Relaxed structures: P63mc GaN(0001)A on P63/mmc MoSe2(0001)

4 cells of GaN(0001)A on 4 of MoSe2(0001), with [1-210] along [11-20]; the film is strained by +4.0% and +4.0% in the plane and −1.9% along its normal. The learned potential PET-MAD placed the film on the substrate, for up to three pairs of terminations. DFT then relaxed up to 6 Å on each side of the interface, with the rest of the substrate held and the rest of the film rigid, and the same atoms of each slab alone.

The interface (36 Ga, 16 Mo, 36 N and 32 Se atoms), relaxed in r2SCAN+rVV10:
120
Lattice="6.6199 0 0 -3.31 5.733 0 0 0 60.48" pbc="T T F"
Se 1.66 0.955 6.919
Se 4.97 0.955 6.919
Se 0.005 3.822 6.919
Se 3.315 3.822 6.919
Mo 0.003 1.91 8.574
Mo 3.313 1.91 8.574
Mo -1.652 4.777 8.574
Mo 1.658 4.777 8.574
Se 1.657 0.954 10.223
Se 4.967 0.954 10.223
Se 0.002 3.821 10.223
Se 3.312 3.821 10.223
Se 0 1.911 13.508
Se 3.31 1.911 13.508
Se -1.655 4.777 13.508
Se 1.655 4.777 13.508
Mo 1.655 0.956 15.167
Mo 4.965 0.956 15.167
Mo 0 3.822 15.167
Mo 3.31 3.822 15.167
Se 0 1.911 16.826
Se 3.31 1.911 16.826
Se -1.655 4.777 16.826
Se 1.655 4.777 16.826
Se 1.655 0.956 20.071
Se 4.965 0.956 20.071
Se 0 3.822 20.071
Se 3.31 3.822 20.071
Mo 0 1.911 21.73
Mo 3.31 1.911 21.73
Mo -1.655 4.777 21.73
Mo 1.655 4.777 21.73
Se 1.655 0.956 23.389
Se 4.965 0.956 23.389
Se 0 3.822 23.389
Se 3.31 3.822 23.389
Se 0.058 5.703 26.511
Se 1.715 2.872 26.709
Se -3.282 5.684 26.709
Se -1.654 2.869 26.773
Mo 3.265 1.676 28.339
Mo 0.094 1.86 28.337
Mo -1.47 4.94 28.339
Mo 1.551 4.841 28.361
Se 4.945 2.882 29.727
Se 1.697 2.868 30.015
Se -3.287 5.701 30.015
Se 0.065 5.7 30.23
N 4.96 2.873 31.536
Ga -0.133 1.994 32.688
Ga 3.406 1.993 32.676
Ga -1.672 4.66 32.675
Ga 1.617 4.806 33.002
N 1.632 0.973 33.119
N 4.943 0.941 33.409
N 0.008 3.857 33.41
N 3.246 3.865 33.38
Ga 1.631 0.975 35.186
Ga 3.287 3.841 35.339
Ga 4.943 0.981 35.354
Ga -0.028 3.838 35.355
N -0.007 1.921 35.868
N 3.271 1.925 35.862
N -1.681 4.814 35.862
N 1.632 4.797 35.898
Ga -0.023 1.93 37.839
Ga 3.287 1.93 37.839
Ga -1.678 4.797 37.839
Ga 1.632 4.797 37.839
N 1.632 0.975 38.42
N 4.942 0.975 38.42
N -0.023 3.841 38.42
N 3.287 3.841 38.42
Ga 1.632 0.976 40.381
Ga 4.942 0.976 40.381
Ga -0.023 3.842 40.381
Ga 3.287 3.842 40.381
N -0.022 1.931 40.963
N 3.287 1.931 40.963
N -1.677 4.798 40.963
N 1.632 4.798 40.963
Ga -0.023 1.93 42.924
Ga 3.287 1.93 42.924
Ga -1.678 4.797 42.924
Ga 1.632 4.797 42.924
N 1.632 0.975 43.505
N 4.942 0.975 43.505
N -0.023 3.841 43.505
N 3.287 3.841 43.505
Ga 1.632 0.976 45.465
Ga 4.942 0.976 45.465
Ga -0.023 3.842 45.465
Ga 3.287 3.842 45.465
N -0.022 1.931 46.048
N 3.287 1.931 46.048
N -1.677 4.798 46.048
N 1.632 4.798 46.048
Ga -0.023 1.93 48.008
Ga 3.287 1.93 48.008
Ga -1.678 4.797 48.008
Ga 1.632 4.797 48.008
N 1.632 0.975 48.589
N 4.942 0.975 48.589
N -0.023 3.841 48.589
N 3.287 3.841 48.589
Ga 1.603 0.992 50.543
Ga 4.973 0.993 50.543
Ga -0.022 3.807 50.542
Ga 3.288 3.841 50.543
N -0.022 1.93 51.096
N 3.288 1.951 51.128
N -1.695 4.786 51.128
N 1.652 4.787 51.127
Ga 3.286 1.624 53.05
Ga -1.415 4.946 53.049
Ga 1.37 4.946 53.049
Ga -0.023 1.929 53.111
N 1.608 0.985 53.582
N 4.963 0.984 53.583
N -0.023 3.813 53.581

The strained slab of P63mc GaN(0001)A alone (36 Ga and 36 N atoms), relaxed in r2SCAN+rVV10:
72
Lattice="6.6199 0 0 -3.31 5.733 0 0 0 35.84" pbc="T T F"
N -1.653 2.875 6.9
Ga -0.199 2.035 7.955
Ga 3.512 2.035 7.955
Ga -1.653 4.554 7.955
N 1.657 0.963 8.362
Ga 1.657 4.785 8.565
N 4.967 0.907 8.768
N 0.051 3.858 8.768
N 3.263 3.858 8.768
Ga 1.657 0.964 10.446
Ga 4.967 0.987 10.701
Ga -0.018 3.819 10.701
Ga 3.332 3.819 10.701
N 0.023 1.907 11.213
N 3.29 1.907 11.213
N -1.653 4.81 11.213
N 1.657 4.786 11.248
Ga 0.002 1.92 13.18
Ga 3.312 1.92 13.18
Ga -1.653 4.786 13.18
Ga 1.657 4.786 13.18
N 1.657 0.964 13.761
N 4.967 0.964 13.761
N 0.002 3.83 13.761
N 3.312 3.83 13.761
Ga 1.657 0.965 15.722
Ga 4.967 0.965 15.722
Ga 0.002 3.832 15.722
Ga 3.312 3.832 15.722
N 0.002 1.921 16.304
N 3.312 1.921 16.304
N -1.653 4.787 16.304
N 1.657 4.787 16.304
Ga 0.002 1.92 18.265
Ga 3.312 1.92 18.265
Ga -1.653 4.786 18.265
Ga 1.657 4.786 18.265
N 1.657 0.964 18.845
N 4.967 0.964 18.845
N 0.002 3.83 18.845
N 3.312 3.83 18.845
Ga 1.657 0.965 20.806
Ga 4.967 0.965 20.806
Ga 0.002 3.832 20.806
Ga 3.312 3.832 20.806
N 0.002 1.921 21.388
N 3.312 1.921 21.388
N -1.653 4.787 21.388
N 1.657 4.787 21.388
Ga 0.002 1.92 23.349
Ga 3.312 1.92 23.349
Ga -1.653 4.786 23.349
Ga 1.657 4.786 23.349
N 1.657 0.964 23.93
N 4.967 0.964 23.93
N 0.002 3.83 23.93
N 3.312 3.83 23.93
Ga 1.628 0.982 25.884
Ga 4.998 0.982 25.884
Ga 0.003 3.796 25.883
Ga 3.313 3.831 25.884
N 0.003 1.92 26.437
N 3.312 1.94 26.469
N -1.67 4.776 26.469
N 1.677 4.776 26.468
Ga 3.311 1.613 28.39
Ga -1.391 4.936 28.39
Ga 1.395 4.935 28.39
Ga 0.002 1.918 28.452
N 1.633 0.974 28.923
N 4.988 0.973 28.924
N 0.001 3.802 28.922

The interface (36 Ga, 16 Mo, 36 N and 32 Se atoms), relaxed in r2SCAN+rVV10:
120
Lattice="6.6199 0 0 -3.31 5.733 0 0 0 61.44" pbc="T T F"
Se 1.66 0.955 6.58
Se 4.97 0.955 6.58
Se 0.005 3.822 6.58
Se 3.315 3.822 6.58
Mo 0.003 1.91 8.235
Mo 3.313 1.91 8.235
Mo -1.652 4.777 8.235
Mo 1.658 4.777 8.235
Se 1.657 0.954 9.884
Se 4.967 0.954 9.884
Se 0.002 3.821 9.884
Se 3.312 3.821 9.884
Se 0 1.911 13.169
Se 3.31 1.911 13.169
Se -1.655 4.777 13.169
Se 1.655 4.777 13.169
Mo 1.655 0.956 14.828
Mo 4.965 0.956 14.828
Mo 0 3.822 14.828
Mo 3.31 3.822 14.828
Se 0 1.911 16.487
Se 3.31 1.911 16.487
Se -1.655 4.777 16.487
Se 1.655 4.777 16.487
Se 1.655 0.956 19.732
Se 4.965 0.956 19.732
Se 0 3.822 19.732
Se 3.31 3.822 19.732
Mo 0 1.911 21.391
Mo 3.31 1.911 21.391
Mo -1.655 4.777 21.391
Mo 1.655 4.777 21.391
Se 1.655 0.956 23.05
Se 4.965 0.956 23.05
Se 0 3.822 23.05
Se 3.31 3.822 23.05
Se -0.003 1.908 26.285
Se 3.308 1.908 26.285
Se -1.657 4.773 26.285
Se 1.652 4.774 26.265
Mo 4.963 0.928 27.938
Mo 1.652 0.952 27.938
Mo 0.019 3.83 27.938
Mo 3.286 3.831 27.938
Se -0.006 1.91 29.568
Se 3.311 1.91 29.567
Se -1.658 4.77 29.567
Se 1.652 4.774 29.645
Ga 0.032 1.882 32.337
Ga 3.262 1.88 32.338
Ga -1.661 4.819 32.338
N 0.053 0.029 32.614
N 3.245 0.028 32.614
N 1.648 2.791 32.614
N 4.957 2.861 32.611
Ga 1.648 2.902 34.543
Ga 0.03 5.705 34.542
Ga 3.266 5.706 34.543
Ga 4.958 2.861 34.654
N -0.011 1.907 35.148
N 3.307 1.907 35.148
N -1.662 4.767 35.148
N 1.648 4.771 35.173
Ga -0.007 1.905 37.114
Ga 3.303 1.905 37.114
Ga -1.662 4.771 37.114
Ga 1.648 4.771 37.114
N 1.648 2.86 37.695
N 4.958 2.86 37.695
N -0.007 5.727 37.695
N 3.303 5.727 37.695
Ga 1.647 2.861 39.656
Ga 4.957 2.861 39.656
Ga -0.008 5.728 39.656
Ga 3.302 5.728 39.656
N -0.008 1.906 40.238
N 3.302 1.906 40.238
N -1.663 4.772 40.238
N 1.647 4.772 40.238
Ga -0.007 1.905 42.199
Ga 3.303 1.905 42.199
Ga -1.662 4.771 42.199
Ga 1.648 4.771 42.199
N 1.648 2.86 42.78
N 4.958 2.86 42.78
N -0.007 5.727 42.78
N 3.303 5.727 42.78
Ga 1.647 2.861 44.741
Ga 4.957 2.861 44.741
Ga -0.008 5.728 44.741
Ga 3.302 5.728 44.741
N -0.008 1.906 45.323
N 3.302 1.906 45.323
N -1.663 4.772 45.323
N 1.647 4.772 45.323
Ga -0.007 1.905 47.284
Ga 3.303 1.905 47.284
Ga -1.662 4.771 47.284
Ga 1.648 4.771 47.284
N 1.648 2.86 47.865
N 4.958 2.86 47.865
N -0.007 5.727 47.865
N 3.303 5.727 47.865
Ga 1.649 2.862 49.83
Ga 4.958 2.866 49.858
Ga -0.012 5.724 49.858
Ga 3.308 5.725 49.858
N -1.662 4.772 50.349
N 0.005 1.912 50.359
N 3.292 1.911 50.36
N 1.648 4.76 50.36
Ga -0.05 1.88 52.366
Ga 3.346 1.881 52.367
Ga -1.663 4.772 52.404
Ga 1.648 4.82 52.367
N 4.958 2.865 52.727
N -0.011 5.723 52.727
N 3.306 5.723 52.727
N 1.649 2.859 52.917
Ga 1.648 2.868 54.84

The strained slab of P63mc GaN(0001)A alone (36 Ga and 36 N atoms), relaxed in r2SCAN+rVV10:
72
Lattice="6.6199 0 0 -3.31 5.733 0 0 0 35.84" pbc="T T F"
Ga 0.036 1.88 6.697
Ga 3.253 1.877 6.697
Ga -1.663 4.828 6.697
N 0.046 0.027 6.919
N 3.248 0.026 6.919
N 1.646 2.798 6.919
N 4.955 2.862 6.899
Ga 0.031 5.705 8.85
Ga 1.646 2.907 8.851
Ga 3.261 5.705 8.851
Ga 4.956 2.862 8.969
N -0.015 1.909 9.455
N 3.307 1.909 9.455
N -1.664 4.766 9.455
N 1.646 4.772 9.484
Ga -0.009 1.906 11.425
Ga 3.301 1.906 11.425
Ga -1.664 4.773 11.425
Ga 1.646 4.773 11.425
N 1.647 2.862 12.006
N 4.957 2.862 12.006
N -0.008 5.729 12.006
N 3.302 5.729 12.006
Ga 1.646 2.863 13.967
Ga 4.956 2.863 13.967
Ga -0.009 5.729 13.967
Ga 3.301 5.729 13.967
N -0.009 1.907 14.549
N 3.301 1.907 14.549
N -1.664 4.774 14.549
N 1.646 4.774 14.549
Ga -0.009 1.906 16.51
Ga 3.301 1.906 16.51
Ga -1.664 4.773 16.51
Ga 1.646 4.773 16.51
N 1.647 2.862 17.091
N 4.957 2.862 17.091
N -0.008 5.729 17.091
N 3.302 5.729 17.091
Ga 1.646 2.863 19.052
Ga 4.956 2.863 19.052
Ga -0.009 5.729 19.052
Ga 3.301 5.729 19.052
N -0.009 1.907 19.634
N 3.301 1.907 19.634
N -1.664 4.774 19.634
N 1.646 4.774 19.634
Ga -0.009 1.906 21.595
Ga 3.301 1.906 21.595
Ga -1.664 4.773 21.595
Ga 1.646 4.773 21.595
N 1.647 2.862 22.176
N 4.957 2.862 22.176
N -0.008 5.729 22.176
N 3.302 5.729 22.176
Ga 1.647 2.863 24.141
Ga 4.957 2.868 24.169
Ga -0.013 5.726 24.169
Ga 3.306 5.726 24.169
N 0.004 1.914 24.67
N 3.29 1.913 24.671
N -1.664 4.773 24.66
N 1.647 4.761 24.671
Ga -0.052 1.882 26.677
Ga 3.344 1.882 26.678
Ga -1.664 4.774 26.715
Ga 1.646 4.822 26.678
N 4.957 2.867 27.038
N -0.013 5.725 27.038
N 3.304 5.725 27.038
N 1.648 2.861 27.228
Ga 1.647 2.87 29.151
